Relaxed structures: Cmmm Ta5B6(010) on Fm-3m Cu(110)

5 cells of Ta5B6(010) on 6 of Cu(110), with [201] along [001]; the film is strained by +4.9% and +0.0% in the plane and −0.9% along its normal. The learned potential PET-MAD placed the film on the substrate, for up to three pairs of terminations. DFT then relaxed up to 6 Å on each side of the interface, with the rest of the substrate held and the rest of the film rigid, and the same atoms of each slab alone.

The interface (60 B, 60 Cu and 50 Ta atoms), relaxed in r2SCAN+rVV10:
170
Lattice="0 7.1388 0 -7.5718 0 0 0 0 48" pbc="T T F"
Cu -6.306 1.783 7.173
Cu -3.782 1.783 7.173
Cu -1.258 1.783 7.173
Cu -6.306 5.352 7.173
Cu -3.782 5.352 7.173
Cu -1.258 5.352 7.173
Cu -7.568 3.568 8.308
Cu -5.044 3.568 8.308
Cu -2.52 3.568 8.308
Cu -7.568 7.137 8.308
Cu -5.044 7.137 8.308
Cu -2.52 7.137 8.308
Cu -6.305 1.785 9.606
Cu -3.781 1.785 9.606
Cu -1.257 1.785 9.606
Cu -6.305 5.354 9.606
Cu -3.781 5.354 9.606
Cu -1.257 5.354 9.606
Cu -7.57 0 10.841
Cu -5.046 0 10.841
Cu -2.523 0 10.841
Cu -7.57 3.569 10.841
Cu -5.046 3.569 10.841
Cu -2.523 3.569 10.841
Cu -6.31 1.785 12.079
Cu -3.786 1.785 12.079
Cu -1.262 1.785 12.079
Cu -6.31 5.354 12.079
Cu -3.786 5.354 12.079
Cu -1.262 5.354 12.079
Cu -5.044 0.019 13.378
Cu -2.521 0.017 13.373
Cu 0 0.009 13.364
Cu -7.568 3.557 13.359
Cu -5.04 3.557 13.41
Cu -2.523 3.552 13.376
Cu -6.263 5.371 14.538
Cu -3.743 5.383 14.513
Cu -1.235 5.359 14.541
Cu -6.335 1.772 14.578
Cu -3.817 1.769 14.615
Cu -1.307 1.762 14.596
Cu -0.118 3.388 15.875
Cu -7.555 0.192 15.953
Cu -2.632 3.42 15.96
Cu -5.06 0.237 16.098
Cu -2.536 0.234 16.058
Cu -5.168 3.179 16.143
Cu -6.487 5.249 16.807
Cu -3.94 5.304 16.778
Cu -1.287 5.407 16.845
Cu -1.432 2.077 17.686
Cu -6.238 1.398 18.045
Cu -3.82 1.811 18.118
Cu -7.263 3.567 18.339
Cu -3.014 6.745 18.41
Cu -0.59 7.112 18.36
Cu -4.845 3.901 18.453
Cu -2.374 4.299 18.459
Cu -5.462 6.275 18.503
B -4.601 0.45 19.711
B -0.144 1.78 19.65
B -3.257 3.118 19.763
B -6.228 4.705 19.772
B -1.633 5.956 19.751
Ta -2.354 1.062 20.582
Ta -5.49 2.489 20.611
Ta -3.918 5.337 20.624
Ta -0.9 3.908 20.667
Ta -6.948 6.775 20.664
B -4.657 0.371 21.442
B -0.137 1.773 21.413
B -3.185 3.176 21.468
B -6.202 4.644 21.483
B -1.652 6.04 21.469
B -0.895 0.345 22.437
B -3.923 1.771 22.435
B -6.955 3.201 22.446
B -2.411 4.623 22.449
B -5.435 6.061 22.443
Ta -6.196 1.067 23.153
Ta -1.649 2.473 23.153
Ta -4.684 3.916 23.162
Ta -0.141 5.343 23.168
Ta -3.164 6.77 23.153
Ta -0.895 0.345 24.964
Ta -3.924 1.773 24.964
Ta -6.952 3.2 24.964
Ta -2.409 4.628 24.964
Ta -5.438 6.056 24.964
B -6.195 1.058 25.674
B -1.652 2.485 25.674
B -4.681 3.913 25.674
B -0.138 5.341 25.674
B -3.167 6.769 25.674
B -2.409 1.058 26.745
B -5.438 2.486 26.745
B -0.895 3.914 26.745
B -3.924 5.342 26.745
B -6.952 6.769 26.745
Ta -4.681 0.344 27.455
Ta -0.137 1.772 27.455
Ta -3.166 3.2 27.455
Ta -6.195 4.628 27.455
Ta -1.652 6.055 27.455
Ta -2.411 1.059 29.248
Ta -5.439 2.487 29.248
Ta -0.896 3.914 29.248
Ta -3.925 5.342 29.248
Ta -6.954 6.77 29.248
B -4.682 0.344 29.953
B -0.139 1.771 29.953
B -3.168 3.199 29.953
B -6.196 4.627 29.953
B -1.653 6.055 29.953
B -0.895 0.344 30.925
B -3.924 1.771 30.925
B -6.953 3.199 30.925
B -2.41 4.627 30.925
B -5.438 6.055 30.925
Ta -6.193 1.058 31.811
Ta -1.65 2.485 31.811
Ta -4.679 3.913 31.811
Ta -0.136 5.341 31.811
Ta -3.164 6.769 31.811
B -0.894 0.344 32.699
B -3.922 1.771 32.699
B -6.951 3.199 32.699
B -2.408 4.627 32.699
B -5.437 6.055 32.699
B -4.681 0.345 33.67
B -0.137 1.773 33.67
B -3.166 3.2 33.67
B -6.195 4.628 33.67
B -1.652 6.056 33.67
Ta -2.409 1.059 34.374
Ta -5.438 2.486 34.374
Ta -0.895 3.914 34.374
Ta -3.923 5.342 34.374
Ta -6.952 6.77 34.374
Ta -4.68 0.343 36.164
Ta -0.137 1.771 36.164
Ta -3.166 3.199 36.164
Ta -6.194 4.627 36.164
Ta -1.651 6.054 36.164
B -2.408 1.056 36.86
B -5.436 2.484 36.86
B -0.893 3.912 36.86
B -3.922 5.34 36.86
B -6.951 6.768 36.86
B -6.194 1.056 37.961
B -1.651 2.484 37.961
B -4.68 3.912 37.961
B -0.137 5.34 37.961
B -3.165 6.767 37.961
Ta -0.892 0.343 38.609
Ta -3.92 1.77 38.609
Ta -6.949 3.198 38.609
Ta -2.406 4.626 38.609
Ta -5.435 6.053 38.609
Ta -6.196 1.055 40.511
Ta -1.653 2.483 40.511
Ta -4.681 3.911 40.511
Ta -0.138 5.338 40.511
Ta -3.167 6.766 40.511
B -0.896 0.34 40.872
B -3.924 1.768 40.872
B -6.953 3.196 40.872
B -2.41 4.623 40.872
B -5.439 6.051 40.872

The strained slab of Cmmm Ta5B6(010) alone (60 B and 50 Ta atoms), relaxed in r2SCAN+rVV10:
110
Lattice="0 7.1388 0 -7.5718 0 0 0 0 34.56" pbc="T T F"
B -4.68 0.351 6.737
B -0.137 1.779 6.737
B -3.166 3.207 6.737
B -6.194 4.635 6.737
B -1.651 6.062 6.737
Ta -2.409 1.064 7.481
Ta -5.438 2.491 7.481
Ta -0.895 3.919 7.481
Ta -3.924 5.347 7.481
Ta -6.952 6.775 7.481
B -4.681 0.35 8.432
B -0.138 1.778 8.432
B -3.166 3.206 8.432
B -6.195 4.634 8.432
B -1.652 6.061 8.432
B -0.895 0.351 9.393
B -3.924 1.778 9.393
B -6.952 3.206 9.393
B -2.409 4.634 9.393
B -5.438 6.062 9.393
Ta -6.195 1.065 10.098
Ta -1.652 2.492 10.098
Ta -4.681 3.92 10.098
Ta -0.138 5.348 10.098
Ta -3.166 6.775 10.098
Ta -0.895 0.351 11.895
Ta -3.924 1.778 11.895
Ta -6.952 3.206 11.895
Ta -2.409 4.634 11.895
Ta -5.438 6.062 11.895
B -6.195 1.063 12.605
B -1.652 2.491 12.605
B -4.681 3.919 12.605
B -0.138 5.346 12.605
B -3.166 6.774 12.605
B -2.409 1.064 13.677
B -5.438 2.492 13.677
B -0.895 3.92 13.677
B -3.923 5.347 13.677
B -6.952 6.775 13.677
Ta -4.68 0.35 14.386
Ta -0.137 1.778 14.386
Ta -3.166 3.206 14.386
Ta -6.195 4.633 14.386
Ta -1.651 6.061 14.386
Ta -2.41 1.065 16.18
Ta -5.439 2.492 16.18
Ta -0.896 3.92 16.18
Ta -3.925 5.348 16.18
Ta -6.953 6.776 16.18
B -4.682 0.349 16.884
B -0.139 1.777 16.884
B -3.167 3.205 16.884
B -6.196 4.633 16.884
B -1.653 6.06 16.884
B -0.895 0.349 17.856
B -3.924 1.777 17.856
B -6.952 3.205 17.856
B -2.409 4.633 17.856
B -5.438 6.06 17.856
Ta -6.193 1.063 18.742
Ta -1.65 2.491 18.742
Ta -4.679 3.919 18.742
Ta -0.136 5.347 18.742
Ta -3.164 6.774 18.742
B -0.894 0.349 19.63
B -3.922 1.777 19.63
B -6.951 3.205 19.63
B -2.408 4.633 19.63
B -5.437 6.06 19.63
B -4.68 0.35 20.601
B -0.137 1.778 20.601
B -3.166 3.206 20.601
B -6.195 4.634 20.601
B -1.652 6.062 20.601
Ta -2.409 1.064 21.305
Ta -5.438 2.492 21.305
Ta -0.894 3.92 21.305
Ta -3.923 5.348 21.305
Ta -6.952 6.775 21.305
Ta -4.68 0.349 23.095
Ta -0.137 1.777 23.095
Ta -3.165 3.205 23.095
Ta -6.194 4.632 23.095
Ta -1.651 6.06 23.095
B -2.407 1.062 23.791
B -5.436 2.49 23.791
B -0.893 3.918 23.791
B -3.922 5.346 23.791
B -6.95 6.773 23.791
B -6.194 1.062 24.892
B -1.651 2.49 24.892
B -4.679 3.918 24.892
B -0.136 5.345 24.892
B -3.165 6.773 24.892
Ta -0.892 0.348 25.54
Ta -3.92 1.776 25.54
Ta -6.949 3.204 25.54
Ta -2.406 4.631 25.54
Ta -5.435 6.059 25.54
Ta -6.196 1.061 27.442
Ta -1.653 2.489 27.442
Ta -4.681 3.916 27.442
Ta -0.138 5.344 27.442
Ta -3.167 6.772 27.442
B -0.896 0.346 27.803
B -3.924 1.773 27.803
B -6.953 3.201 27.803
B -2.41 4.629 27.803
B -5.439 6.057 27.803

The interface (60 B, 60 Cu and 50 Ta atoms), relaxed in r2SCAN+rVV10:
170
Lattice="0 7.1388 0 -7.5718 0 0 0 0 48" pbc="T T F"
Cu -6.306 1.783 7.208
Cu -3.782 1.783 7.208
Cu -1.258 1.783 7.208
Cu -6.306 5.352 7.208
Cu -3.782 5.352 7.208
Cu -1.258 5.352 7.208
Cu -7.568 3.568 8.343
Cu -5.044 3.568 8.343
Cu -2.52 3.568 8.343
Cu -7.568 7.137 8.343
Cu -5.044 7.137 8.343
Cu -2.52 7.137 8.343
Cu -6.305 1.785 9.64
Cu -3.781 1.785 9.64
Cu -1.257 1.785 9.64
Cu -6.305 5.354 9.64
Cu -3.781 5.354 9.64
Cu -1.257 5.354 9.64
Cu -7.57 0 10.875
Cu -5.046 0 10.875
Cu -2.523 0 10.875
Cu -7.57 3.569 10.875
Cu -5.046 3.569 10.875
Cu -2.523 3.569 10.875
Cu -6.31 1.785 12.114
Cu -3.786 1.785 12.114
Cu -1.262 1.785 12.114
Cu -6.31 5.354 12.114
Cu -3.786 5.354 12.114
Cu -1.262 5.354 12.114
Cu -5.045 0.01 13.398
Cu -0.008 0.005 13.377
Cu -5.043 3.564 13.378
Cu -2.527 3.584 13.391
Cu -0.006 3.559 13.398
Cu -2.525 7.123 13.391
Cu -3.771 1.791 14.632
Cu -1.283 1.776 14.627
Cu -6.312 5.354 14.571
Cu -6.312 1.784 14.669
Cu -1.263 5.338 14.68
Cu -3.791 5.369 14.677
Cu -5.026 0.039 15.936
Cu -2.522 0 15.927
Cu -0.031 3.526 15.931
Cu -5.077 3.578 15.86
Cu -2.534 3.568 15.927
Cu -7.552 7.131 15.858
Cu -6.323 5.35 16.971
Cu -1.206 1.682 17.117
Cu -3.855 1.893 17.128
Cu -1.334 5.339 17.248
Cu -3.725 5.365 17.238
Cu -6.312 1.781 17.336
Cu -4.908 3.687 18.339
Cu -0.161 7.039 18.333
Cu -2.871 0.238 18.419
Cu -2.194 3.32 18.422
Cu -7.337 3.797 18.404
Cu -5.304 6.885 18.406
B -1.037 4.605 19.938
B -4.031 6.064 19.932
B -2.534 1.769 19.967
B -7.005 0.359 20.111
B -5.633 3.173 20.108
Ta -6.321 5.336 20.426
Ta -4.776 1.115 20.5
Ta -0.291 2.419 20.499
Ta -1.722 6.724 20.547
Ta -3.346 3.945 20.553
Ta -2.534 1.766 22.334
Ta -1.026 4.608 22.33
Ta -4.043 6.063 22.328
Ta -7.062 0.333 22.376
Ta -5.578 3.2 22.376
B -4.801 1.058 22.991
B -0.267 2.475 22.991
B -3.293 3.909 23.013
B -6.32 5.336 22.987
B -1.775 6.762 23.012
B -1.022 1.056 24.011
B -4.046 2.476 24.012
B -7.089 3.914 24.011
B -2.534 5.336 24.006
B -5.551 6.757 24.011
Ta -3.289 0.34 24.902
Ta -6.32 1.766 24.908
Ta -1.78 3.192 24.901
Ta -4.803 4.628 24.904
Ta -0.265 6.044 24.904
B -1.019 1.052 25.778
B -4.048 2.48 25.778
B -7.077 3.907 25.778
B -2.534 5.335 25.778
B -5.562 6.763 25.778
B -4.806 1.053 26.749
B -0.263 2.481 26.749
B -3.292 3.909 26.749
B -6.32 5.336 26.749
B -1.777 6.764 26.749
Ta -7.078 0.339 27.453
Ta -2.535 1.767 27.453
Ta -5.563 3.195 27.453
Ta -1.02 4.622 27.453
Ta -4.049 6.05 27.453
Ta -4.807 1.053 29.247
Ta -0.264 2.481 29.247
Ta -3.292 3.909 29.247
Ta -6.321 5.337 29.247
Ta -1.778 6.764 29.247
B -7.078 0.338 29.957
B -2.535 1.766 29.957
B -5.564 3.193 29.957
B -1.021 4.621 29.957
B -4.049 6.049 29.957
B -3.292 0.339 31.028
B -6.321 1.767 31.028
B -1.778 3.194 31.028
B -4.806 4.622 31.028
B -0.263 6.05 31.028
Ta -1.02 1.053 31.737
Ta -4.049 2.48 31.737
Ta -7.078 3.908 31.737
Ta -2.534 5.336 31.737
Ta -5.563 6.764 31.737
Ta -3.293 0.339 33.531
Ta -6.322 1.767 33.531
Ta -1.779 3.195 33.531
Ta -4.808 4.623 33.531
Ta -0.265 6.05 33.531
B -1.022 1.052 34.235
B -4.05 2.48 34.235
B -7.079 3.907 34.235
B -2.536 5.335 34.235
B -5.565 6.763 34.235
B -4.807 1.052 35.207
B -0.264 2.48 35.207
B -3.292 3.907 35.207
B -6.321 5.335 35.207
B -1.778 6.763 35.207
Ta -7.076 0.338 36.094
Ta -2.533 1.766 36.094
Ta -5.562 3.194 36.094
Ta -1.019 4.621 36.094
Ta -4.047 6.049 36.094
B -4.805 1.051 36.966
B -0.262 2.479 36.966
B -3.291 3.907 36.966
B -6.319 5.335 36.966
B -1.776 6.762 36.966
B -1.019 1.053 37.98
B -4.048 2.481 37.98
B -7.077 3.909 37.98
B -2.534 5.336 37.98
B -5.562 6.764 37.98
Ta -3.289 0.34 38.614
Ta -6.318 1.768 38.614
Ta -1.775 3.195 38.614
Ta -4.803 4.623 38.614
Ta -0.26 6.051 38.614
Ta -1.02 1.052 40.51
Ta -4.048 2.48 40.51
Ta -7.077 3.908 40.51
Ta -2.534 5.335 40.51
Ta -5.563 6.763 40.51
B -3.291 0.338 40.871
B -6.32 1.765 40.871
B -1.777 3.193 40.871
B -4.806 4.621 40.871
B -0.263 6.049 40.871

The strained slab of Cmmm Ta5B6(010) alone (60 B and 50 Ta atoms), relaxed in r2SCAN+rVV10:
110
Lattice="0 7.1388 0 -7.5718 0 0 0 0 34.56" pbc="T T F"
B -7.081 0.336 6.836
B -2.538 1.763 6.836
B -5.566 3.191 6.836
B -1.023 4.619 6.836
B -4.052 6.047 6.836
Ta -4.809 1.05 7.252
Ta -0.266 2.477 7.252
Ta -3.295 3.905 7.252
Ta -6.323 5.333 7.252
Ta -1.78 6.761 7.252
Ta -7.08 0.336 9.144
Ta -2.537 1.764 9.144
Ta -5.566 3.191 9.144
Ta -1.023 4.619 9.144
Ta -4.052 6.047 9.144
B -4.809 1.05 9.771
B -0.266 2.478 9.771
B -3.295 3.905 9.771
B -6.323 5.333 9.771
B -1.78 6.761 9.771
B -1.023 1.05 10.793
B -4.052 2.478 10.793
B -7.081 3.905 10.793
B -2.538 5.333 10.793
B -5.566 6.761 10.793
Ta -3.295 0.336 11.685
Ta -6.323 1.764 11.685
Ta -1.78 3.191 11.685
Ta -4.809 4.619 11.685
Ta -0.266 6.047 11.685
B -1.023 1.049 12.56
B -4.051 2.477 12.56
B -7.08 3.905 12.56
B -2.537 5.333 12.56
B -5.566 6.76 12.56
B -4.809 1.051 13.531
B -0.266 2.478 13.531
B -3.295 3.906 13.531
B -6.324 5.334 13.531
B -1.781 6.762 13.531
Ta -7.081 0.337 14.235
Ta -2.538 1.764 14.235
Ta -5.567 3.192 14.235
Ta -1.024 4.62 14.235
Ta -4.052 6.048 14.235
Ta -4.81 1.051 16.029
Ta -0.267 2.478 16.029
Ta -3.295 3.906 16.029
Ta -6.324 5.334 16.029
Ta -1.781 6.762 16.029
B -7.081 0.335 16.739
B -2.538 1.763 16.739
B -5.567 3.191 16.739
B -1.024 4.619 16.739
B -4.053 6.046 16.739
B -3.295 0.336 17.811
B -6.324 1.764 17.811
B -1.781 3.192 17.811
B -4.81 4.62 17.811
B -0.267 6.047 17.811
Ta -1.023 1.05 18.52
Ta -4.052 2.478 18.52
Ta -7.081 3.906 18.52
Ta -2.538 5.333 18.52
Ta -5.567 6.761 18.52
Ta -3.297 0.337 20.314
Ta -6.325 1.765 20.314
Ta -1.782 3.192 20.314
Ta -4.811 4.62 20.314
Ta -0.268 6.048 20.314
B -1.025 1.049 21.018
B -4.054 2.477 21.018
B -7.082 3.905 21.018
B -2.539 5.333 21.018
B -5.568 6.76 21.018
B -4.81 1.049 21.99
B -0.267 2.477 21.99
B -3.296 3.905 21.99
B -6.324 5.333 21.99
B -1.781 6.76 21.99
Ta -7.079 0.336 22.876
Ta -2.536 1.763 22.876
Ta -5.565 3.191 22.876
Ta -1.022 4.619 22.876
Ta -4.051 6.047 22.876
B -4.808 1.049 23.748
B -0.265 2.477 23.748
B -3.294 3.904 23.748
B -6.323 5.332 23.748
B -1.78 6.76 23.748
B -1.023 1.05 24.762
B -4.051 2.478 24.762
B -7.08 3.906 24.762
B -2.537 5.334 24.762
B -5.566 6.762 24.762
Ta -3.292 0.337 25.397
Ta -6.321 1.765 25.397
Ta -1.778 3.193 25.397
Ta -4.807 4.621 25.397
Ta -0.264 6.048 25.397
Ta -1.023 1.05 27.292
Ta -4.052 2.478 27.292
Ta -7.08 3.905 27.292
Ta -2.537 5.333 27.292
Ta -5.566 6.761 27.292
B -3.295 0.335 27.654
B -6.323 1.763 27.654
B -1.78 3.191 27.654
B -4.809 4.618 27.654
B -0.266 6.046 27.654

The interface (60 B, 60 Cu and 50 Ta atoms), relaxed in r2SCAN+rVV10:
170
Lattice="0 7.1388 0 -7.5718 0 0 0 0 48" pbc="T T F"
Cu -6.306 1.783 7.058
Cu -3.782 1.783 7.058
Cu -1.258 1.783 7.058
Cu -6.306 5.352 7.058
Cu -3.782 5.352 7.058
Cu -1.258 5.352 7.058
Cu -7.568 3.568 8.193
Cu -5.044 3.568 8.193
Cu -2.52 3.568 8.193
Cu -7.568 7.137 8.193
Cu -5.044 7.137 8.193
Cu -2.52 7.137 8.193
Cu -6.305 1.785 9.491
Cu -3.781 1.785 9.491
Cu -1.257 1.785 9.491
Cu -6.305 5.354 9.491
Cu -3.781 5.354 9.491
Cu -1.257 5.354 9.491
Cu -7.57 0 10.726
Cu -5.046 0 10.726
Cu -2.523 0 10.726
Cu -7.57 3.569 10.726
Cu -5.046 3.569 10.726
Cu -2.523 3.569 10.726
Cu -6.31 1.785 11.964
Cu -3.786 1.785 11.964
Cu -1.262 1.785 11.964
Cu -6.31 5.354 11.964
Cu -3.786 5.354 11.964
Cu -1.262 5.354 11.964
Cu -2.523 0.018 13.243
Cu -5.043 3.579 13.247
Cu -2.524 3.552 13.242
Cu -0.007 3.574 13.228
Cu -5.04 7.135 13.227
Cu -0.003 7.129 13.247
Cu -6.308 1.784 14.421
Cu -3.785 1.799 14.531
Cu -1.26 1.771 14.53
Cu -1.279 5.346 14.476
Cu -6.309 5.354 14.518
Cu -3.766 5.363 14.475
Cu -5.07 0.013 15.708
Cu -7.545 3.555 15.707
Cu -2.526 0.006 15.783
Cu -5.017 3.604 15.777
Cu -2.517 3.564 15.782
Cu -0.026 7.106 15.779
Cu -6.304 1.786 16.826
Cu -1.196 5.252 16.957
Cu -3.844 5.454 16.955
Cu -3.716 1.801 17.116
Cu -1.324 1.77 17.112
Cu -6.307 5.355 17.157
Cu -4.89 0.087 18.182
Cu -7.318 0.231 18.246
Cu -5.291 3.345 18.246
Cu -0.147 3.479 18.183
Cu -2.855 3.83 18.276
Cu -2.181 6.881 18.275
B -1.02 1.06 19.77
B -4.014 2.518 19.77
B -2.517 5.357 19.816
B -6.984 3.955 19.954
B -5.621 6.761 19.956
Ta -6.303 1.789 20.264
Ta -3.331 0.4 20.398
Ta -1.703 3.178 20.4
Ta -4.76 4.701 20.354
Ta -0.274 6.015 20.354
Ta -1.007 1.063 22.179
Ta -4.026 2.514 22.18
Ta -7.043 3.926 22.228
Ta -2.517 5.358 22.188
Ta -5.562 6.79 22.228
B -6.303 1.789 22.849
B -3.276 0.363 22.873
B -1.757 3.215 22.873
B -4.784 4.649 22.856
B -0.249 6.068 22.855
B -7.071 0.365 23.976
B -2.517 1.789 23.959
B -5.534 3.213 23.976
B -1.003 4.647 23.972
B -4.03 6.069 23.972
Ta -4.787 1.079 24.668
Ta -0.246 2.499 24.668
Ta -3.27 3.931 24.666
Ta -6.303 5.358 24.673
Ta -1.763 6.785 24.666
Ta -7.06 0.361 26.466
Ta -2.517 1.789 26.466
Ta -5.546 3.217 26.466
Ta -1.002 4.645 26.466
Ta -4.031 6.072 26.466
B -4.788 1.074 27.17
B -0.245 2.501 27.17
B -3.274 3.929 27.17
B -6.302 5.357 27.17
B -1.759 6.785 27.17
B -1.002 1.074 28.142
B -4.03 2.501 28.142
B -7.059 3.929 28.142
B -2.516 5.357 28.142
B -5.545 6.785 28.142
Ta -3.271 0.36 29.029
Ta -6.299 1.788 29.029
Ta -1.756 3.215 29.029
Ta -4.785 4.643 29.029
Ta -0.242 6.071 29.029
B -1 1.074 29.917
B -4.029 2.501 29.917
B -7.057 3.929 29.917
B -2.514 5.357 29.917
B -5.543 6.785 29.917
B -4.787 1.075 30.888
B -0.244 2.503 30.888
B -3.272 3.93 30.888
B -6.301 5.358 30.888
B -1.758 6.786 30.888
Ta -7.058 0.361 31.592
Ta -2.515 1.789 31.592
Ta -5.544 3.216 31.592
Ta -1.001 4.644 31.592
Ta -4.03 6.072 31.592
Ta -4.787 1.075 33.386
Ta -0.244 2.503 33.386
Ta -3.273 3.931 33.386
Ta -6.301 5.358 33.386
Ta -1.758 6.786 33.386
B -7.059 0.36 34.096
B -2.515 1.788 34.096
B -5.544 3.215 34.096
B -1.001 4.643 34.096
B -4.03 6.071 34.096
B -3.273 0.361 35.167
B -6.301 1.788 35.167
B -1.758 3.216 35.167
B -4.787 4.644 35.167
B -0.244 6.072 35.167
Ta -1.001 1.075 35.877
Ta -4.029 2.502 35.877
Ta -7.058 3.93 35.877
Ta -2.515 5.358 35.877
Ta -5.544 6.786 35.877
Ta -3.275 0.361 37.676
Ta -6.304 1.789 37.676
Ta -1.761 3.216 37.676
Ta -4.79 4.644 37.676
Ta -0.247 6.072 37.676
B -1.003 1.075 38.379
B -4.032 2.502 38.379
B -7.06 3.93 38.379
B -2.517 5.358 38.379
B -5.546 6.786 38.379
B -4.787 1.073 39.325
B -0.244 2.5 39.325
B -3.273 3.928 39.325
B -6.302 5.356 39.325
B -1.759 6.784 39.325
Ta -7.06 0.36 40.307
Ta -2.517 1.788 40.307
Ta -5.546 3.216 40.307
Ta -1.003 4.644 40.307
Ta -4.032 6.071 40.307
B -4.786 1.078 41.015
B -0.243 2.506 41.015
B -3.272 3.933 41.015
B -6.301 5.361 41.015
B -1.758 6.789 41.015

The strained slab of Cmmm Ta5B6(010) alone (60 B and 50 Ta atoms), relaxed in r2SCAN+rVV10:
110
Lattice="0 7.1388 0 -7.5718 0 0 0 0 34.56" pbc="T T F"
B -0.999 1.076 6.697
B -4.028 2.504 6.697
B -7.057 3.932 6.697
B -2.514 5.36 6.697
B -5.542 6.787 6.697
Ta -3.271 0.363 7.102
Ta -6.299 1.791 7.102
Ta -1.756 3.218 7.102
Ta -4.785 4.646 7.102
Ta -0.242 6.074 7.102
Ta -0.999 1.077 9.003
Ta -4.028 2.505 9.003
Ta -7.056 3.932 9.003
Ta -2.513 5.36 9.003
Ta -5.542 6.788 9.003
B -3.27 0.363 9.627
B -6.299 1.791 9.627
B -1.756 3.218 9.627
B -4.785 4.646 9.627
B -0.242 6.074 9.627
B -7.056 0.363 10.764
B -2.513 1.791 10.764
B -5.542 3.219 10.764
B -0.999 4.646 10.764
B -4.028 6.074 10.764
Ta -4.785 1.077 11.451
Ta -0.242 2.505 11.451
Ta -3.27 3.932 11.451
Ta -6.299 5.36 11.451
Ta -1.756 6.788 11.451
Ta -7.057 0.363 13.255
Ta -2.513 1.791 13.255
Ta -5.542 3.219 13.255
Ta -0.999 4.647 13.255
Ta -4.028 6.074 13.255
B -4.785 1.076 13.959
B -0.242 2.503 13.959
B -3.27 3.931 13.959
B -6.299 5.359 13.959
B -1.756 6.787 13.959
B -0.998 1.076 14.931
B -4.027 2.503 14.931
B -7.056 3.931 14.931
B -2.513 5.359 14.931
B -5.541 6.787 14.931
Ta -3.267 0.362 15.817
Ta -6.296 1.79 15.817
Ta -1.753 3.217 15.817
Ta -4.782 4.645 15.817
Ta -0.239 6.073 15.817
B -0.997 1.076 16.705
B -4.025 2.503 16.705
B -7.054 3.931 16.705
B -2.511 5.359 16.705
B -5.54 6.787 16.705
B -4.783 1.077 17.676
B -0.24 2.505 17.676
B -3.269 3.932 17.676
B -6.298 5.36 17.676
B -1.755 6.788 17.676
Ta -7.055 0.363 18.38
Ta -2.512 1.791 18.38
Ta -5.541 3.218 18.38
Ta -0.998 4.646 18.38
Ta -4.026 6.074 18.38
Ta -4.784 1.077 20.174
Ta -0.241 2.505 20.174
Ta -3.269 3.933 20.174
Ta -6.298 5.36 20.174
Ta -1.755 6.788 20.174
B -7.055 0.362 20.885
B -2.512 1.79 20.885
B -5.541 3.217 20.885
B -0.998 4.645 20.885
B -4.027 6.073 20.885
B -3.269 0.363 21.956
B -6.298 1.79 21.956
B -1.755 3.218 21.956
B -4.784 4.646 21.956
B -0.241 6.074 21.956
Ta -0.997 1.076 22.665
Ta -4.026 2.504 22.665
Ta -7.055 3.932 22.665
Ta -2.512 5.36 22.665
Ta -5.54 6.788 22.665
Ta -3.272 0.363 24.465
Ta -6.301 1.791 24.465
Ta -1.758 3.218 24.465
Ta -4.786 4.646 24.465
Ta -0.243 6.074 24.465
B -1 1.077 25.167
B -4.028 2.504 25.167
B -7.057 3.932 25.167
B -2.514 5.36 25.167
B -5.543 6.788 25.167
B -4.784 1.075 26.113
B -0.241 2.502 26.113
B -3.27 3.93 26.113
B -6.298 5.358 26.113
B -1.755 6.786 26.113
Ta -7.057 0.362 27.096
Ta -2.514 1.79 27.096
Ta -5.543 3.218 27.096
Ta -1 4.646 27.096
Ta -4.028 6.073 27.096
B -4.783 1.08 27.803
B -0.24 2.508 27.803
B -3.268 3.935 27.803
B -6.297 5.363 27.803
B -1.754 6.791 27.803
